Relaxed crystal structures

Hg3CdTe4 (P-43m), relaxed in r2SCANh:
{"group": "P-43m", "cell": {"a": 6.548}, "sites": [["Hg", "3c", 0, 0.5, 0.5], ["Cd", "1a", 0, 0, 0], ["Te", "4e", 0.2497, 0.2497, 0.2497]]}
